Relaxed structures: P42/nmc HfO2(101) on P63/mmc MoTe2(0001)

1 cell of HfO2(101) on 2 of MoTe2(0001), with [010] along [11-20]; the film is strained by −0.5% and −2.0% in the plane and +2.4% along its normal. The learned potential PET-MAD placed the film on the substrate, for up to three pairs of terminations. DFT then relaxed up to 6 Å on each side of the interface, with the rest of the substrate held and the rest of the film rigid, and the same atoms of each slab alone.

The interface (14 Hf, 8 Mo, 28 O and 16 Te atoms), relaxed in r2SCAN+rVV10:
66
Lattice="3.5458 0 0 0 6.1415 0 0 0 60.48" pbc="T T F"
Te 1.768 1.024 6.671
Te 3.541 4.094 6.671
Mo 3.539 2.048 8.461
Mo 1.766 5.119 8.461
Te 1.767 1.024 10.255
Te 3.54 4.094 10.255
Te 0 2.047 13.733
Te 1.773 5.118 13.733
Mo 1.773 1.024 15.528
Mo 0 4.094 15.528
Te 0 2.047 17.323
Te 1.773 5.118 17.323
Te 1.773 1.024 20.852
Te 0 4.094 20.852
Mo 0 2.047 22.648
Mo 1.773 5.118 22.648
Te 1.773 1.024 24.443
Te 0 4.094 24.443
Te 0.003 2.015 27.94
Te 1.776 5.078 27.946
Mo 1.776 0.99 29.731
Mo 0.003 4.055 29.746
Te 0.003 1.998 31.525
Te 1.776 5.091 31.513
O 1.781 3.123 34.153
O 0.005 5.932 34.363
Hf 0.002 1.957 35.035
Hf 1.778 4.998 35.032
O 1.776 1.102 35.681
O 0.008 3.828 35.905
O 1.781 5.158 37.1
O 0.005 1.728 37.34
Hf 1.776 0.88 37.994
Hf 0.003 3.929 37.957
O 1.777 3.092 38.59
O 0.008 5.783 38.865
O 1.779 1.022 40.074
O 0.005 3.671 40.38
Hf 0.007 5.891 40.926
Hf 1.777 2.861 41.021
O 1.779 5.088 41.579
O 0.006 1.589 41.876
O 1.779 3.01 43.076
O 0.005 5.659 43.382
Hf 0.007 1.738 43.928
Hf 1.777 4.849 44.023
O 1.779 0.934 44.581
O 0.006 3.577 44.878
O 1.779 4.998 46.079
O 0.005 1.505 46.384
Hf 0.007 3.725 46.93
Hf 1.777 0.695 47.025
O 1.779 2.922 47.583
O 0.006 5.565 47.88
O 1.78 0.805 49.086
O 0.006 3.496 49.365
Hf 1.777 2.654 49.992
Hf 0.008 5.713 49.964
O 1.782 4.863 50.618
O 0.006 1.432 50.86
O 1.777 2.759 52.044
O 0.011 5.484 52.263
Hf 0.005 1.599 52.938
Hf 1.79 4.626 52.894
O 1.781 0.661 53.626
O 3.543 3.474 53.811

The strained slab of P42/nmc HfO2(101) alone (14 Hf and 28 O atoms), relaxed in r2SCAN+rVV10:
42
Lattice="3.5458 0 0 0 6.1415 0 0 0 33.6" pbc="T T F"
O 1.795 3.104 6.978
O 0.007 5.926 7.158
Hf 1.781 4.979 7.843
Hf 3.54 1.947 7.888
O 1.775 1.089 8.522
O 0.015 3.827 8.729
O 1.785 5.147 9.921
O 0.003 1.727 10.16
Hf 1.776 0.87 10.815
Hf 0.005 3.927 10.783
O 1.779 3.086 11.414
O 0.01 5.782 11.686
O 1.78 1.019 12.898
O 0.006 3.668 13.204
Hf 0.008 5.888 13.75
Hf 1.778 2.858 13.845
O 1.78 5.085 14.402
O 0.007 1.586 14.699
O 1.78 3.007 15.9
O 0.006 5.656 16.206
Hf 0.008 1.734 16.752
Hf 1.778 4.846 16.847
O 1.78 0.931 17.404
O 0.007 3.574 17.701
O 1.78 4.994 18.902
O 0.006 1.502 19.208
Hf 1.778 0.692 19.849
Hf 0.008 3.722 19.754
O 1.78 2.919 20.407
O 0.007 5.561 20.703
O 1.781 0.801 21.91
O 0.007 3.493 22.189
Hf 1.778 2.651 22.816
Hf 0.009 5.709 22.787
O 1.783 4.86 23.441
O 0.007 1.429 23.683
O 1.778 2.756 24.868
O 0.012 5.481 25.086
Hf 1.791 4.622 25.718
Hf 0.006 1.596 25.762
O 1.782 0.658 26.449
O 3.544 3.47 26.634
